Relaxed surfaces of BGa2Fe6 (Fm-3m)

Miller indices refer to the conventional cell with roughly a = 7.5 Å. A slab's termination, or an adsorbate's site, needn't be the most stable one. Unless it was free, the lattice is the bulk crystal's, which may come from another functional.

A (111) slab (3 B, 18 Fe and 6 Ga atoms, net moment 45 μB), relaxed in r2SCAN:
27
Lattice="5.3092 0 0 -2.6546 4.5979 0 0 0 25.1029" pbc="T T F"
Ga 0 0 6.851
Fe 2.655 0.098 7.082
Fe 1.412 2.25 7.082
Fe 3.897 2.25 7.082
B 0 3.065 8.16
Ga 2.655 1.533 9.268
Fe 0 1.449 9.375
Fe -1.4 3.873 9.375
Fe 1.4 3.873 9.375
Fe 1.254 0.724 11.402
Fe 4.055 0.724 11.402
Fe 2.655 3.149 11.402
Ga 0 3.065 11.473
B 2.655 1.533 12.551
Ga 0 0 13.63
Fe -1.254 2.341 13.701
Fe 1.254 2.341 13.701
Fe 0 4.514 13.701
Fe 0 1.616 15.728
Fe -1.255 3.79 15.728
Fe 1.255 3.79 15.728
Ga 2.655 1.533 15.835
B 0 0 16.943
Fe 1.412 0.815 18.021
Fe 3.897 0.815 18.021
Fe 2.655 2.968 18.021
Ga 0 3.065 18.252

A (100) slab (3 B, 18 Fe and 6 Ga atoms, net moment 44.5 μB), relaxed in r2SCAN with the first 9 atoms held:
27
Lattice="5.3092 0 0 0 5.3092 0 0 0 23.6341" pbc="T T F"
Fe 1.25 1.25 10.824
Fe 4.059 1.25 10.824
B 2.655 2.655 10.824
Fe 1.25 4.059 10.824
Fe 4.059 4.059 10.824
Fe 0 0 12.593
Ga 2.655 0 12.701
Ga 0 2.655 12.701
Fe 2.655 2.655 12.81
B 0 0 6.678
Fe 1.378 1.378 7.225
Fe 3.931 1.378 7.225
Fe 1.378 3.931 7.225
Fe 3.931 3.931 7.225
Fe 2.655 2.655 8.888
Fe 0 0 8.991
Ga 2.655 0 8.971
Ga 0 2.655 8.971
Fe 1.403 1.403 14.524
Fe 3.907 1.403 14.524
Fe 1.403 3.907 14.524
Fe 3.907 3.907 14.524
B 0 0 14.628
Fe 2.655 2.655 16.255
Ga 2.655 0 16.442
Ga 0 2.655 16.442
Fe 0 0 16.503

A (311) slab (5 B, 30 Fe and 10 Ga atoms, net moment 74.4 μB), relaxed in r2SCAN:
45
Lattice="5.3092 0 0 -2.6546 8.8043 0 0 0 24.3929" pbc="T T F"
Ga 0 7.584 7.193
B 0 4.968 7.316
Fe 1.361 3.451 7.354
Fe 3.948 3.451 7.354
Fe 2.655 7.761 7.424
Fe 2.655 1.326 7.908
Ga 0 1.465 8.095
Fe -1.408 5.853 8.4
Fe 1.408 5.853 8.4
Fe 0 3.938 9.406
Fe -1.378 8.306 9.365
Fe 1.378 8.306 9.365
Ga 2.655 3.894 9.468
B 2.655 0.899 9.782
Fe 2.655 6.47 10.426
Ga 0 6.385 10.497
Fe 1.226 2.043 10.571
Fe 4.083 2.043 10.571
Ga 0 0.002 11.627
Fe -1.237 4.314 11.615
Fe 1.237 4.314 11.615
Fe 0 8.792 11.625
B 2.655 5.603 12.196
Fe 0 2.414 12.768
Ga 2.655 2.399 12.766
Fe -1.237 6.892 12.777
Fe 1.237 6.892 12.777
Fe 1.429 0.358 13.822
Fe 3.881 0.358 13.822
Ga 0 4.82 13.895
Fe 2.655 4.736 13.967
B 0 1.502 14.611
Ga 2.655 7.312 14.925
Fe 1.378 2.899 15.027
Fe 3.931 2.899 15.027
Fe 0 7.268 14.987
Fe -1.408 5.352 15.993
Fe 1.408 5.352 15.993
Ga 2.655 0.936 16.298
Fe 0 1.075 16.485
Fe 2.655 3.444 16.969
Fe -1.361 7.754 17.038
Fe 1.361 7.754 17.038
B 0 6.237 17.076
Ga 0 3.621 17.199

A (110) slab (4 B, 24 Fe and 8 Ga atoms, net moment 60.3 μB), relaxed in r2SCAN:
36
Lattice="5.3092 0 0 0 7.5084 0 0 0 24.6047" pbc="T T F"
Fe 1.351 0 7.325
Fe 3.958 0 7.325
B 2.655 3.754 7.933
Ga 0 1.949 8.247
Ga 0 5.559 8.247
Fe 2.655 1.883 8.403
Fe 2.655 5.625 8.403
Fe 1.31 3.754 9.598
Fe 3.999 3.754 9.598
Fe 1.426 0 9.684
Fe 3.883 0 9.684
Fe 0 2.004 10.933
Fe 0 5.504 10.933
B 0 0 11.039
Ga 2.655 1.908 10.986
Ga 2.655 5.601 10.986
Fe 1.234 3.754 12.183
Fe 4.075 3.754 12.183
Fe 1.42 0 12.422
Fe 3.889 0 12.422
Ga 0 1.847 13.619
B 2.655 3.754 13.566
Ga 0 5.662 13.619
Fe 2.655 1.75 13.671
Fe 2.655 5.758 13.671
Fe 1.229 3.754 14.921
Fe 4.08 3.754 14.921
Fe 1.344 0 15.007
Fe 3.965 0 15.007
Fe 0 1.871 16.202
Fe 0 5.638 16.202
Ga 2.655 1.805 16.358
Ga 2.655 5.703 16.358
B 0 0 16.672
Fe 1.303 3.754 17.28
Fe 4.006 3.754 17.28

A (211) slab (7 B, 42 Fe and 14 Ga atoms, net moment 104.1 μB), relaxed in r2SCAN with the first 22 atoms held:
63
Lattice="5.3092 0 0 0 13.0049 0 0 0 24.8685" pbc="T T F"
Fe 1.25 5.481 10.946
Fe 4.059 5.481 10.946
Fe 1.404 11.858 10.857
Fe 3.905 11.858 10.857
Fe 2.655 9.816 11.579
B 0 0 11.668
Ga 0 3.251 11.668
Ga 0 9.754 11.668
Fe 2.655 3.188 11.757
Fe 1.25 7.523 12.39
Fe 4.059 7.523 12.39
Fe 1.404 1.146 12.479
Fe 3.905 1.146 12.479
Fe 0 5.481 13.112
Ga 2.655 5.419 13.201
B 2.655 8.67 13.201
Ga 2.655 11.921 13.201
Fe 0 11.858 13.289
Fe 1.404 3.188 13.922
Fe 3.905 3.188 13.922
Fe 1.25 9.816 14.011
Fe 4.059 9.816 14.011
Ga 2.655 2.495 7.294
Fe 0 2.571 7.463
Fe 1.288 0.54 8.113
Fe 4.021 0.54 8.113
Fe 1.322 7.327 8.071
Fe 3.987 7.327 8.071
B 0 8.874 8.277
Ga 0 5.201 8.405
Fe 2.655 5.231 8.409
Ga 0 11.391 8.407
Fe 2.655 11.575 8.774
Fe 1.279 3.145 9.355
Fe 4.03 3.145 9.355
Fe 1.39 9.577 9.506
Fe 3.919 9.577 9.506
Fe 0 1.147 10.072
B 2.655 4.338 10.117
Ga 2.655 1.051 10.174
Fe 0 7.53 10.171
Ga 2.655 7.492 10.192
Fe 2.655 1.135 14.698
Ga 0 1.171 14.673
Fe 2.655 7.471 14.718
Ga 0 7.606 14.69
B 0 4.331 14.765
Fe 1.251 12.078 15.371
Fe 4.058 12.078 15.371
Fe 1.364 5.526 15.557
Fe 3.945 5.526 15.557
Fe 0 10.092 16.193
Ga 2.655 10.28 16.401
Fe 0 3.439 16.481
Ga 2.655 3.462 16.476
B 2.655 12.793 16.587
Fe 1.453 8.116 16.699
Fe 3.856 8.116 16.699
Fe 1.33 1.334 16.794
Fe 3.979 1.334 16.794
Fe 2.655 6.073 17.439
Ga 0 6.264 17.636
B 0 8.631 17.777
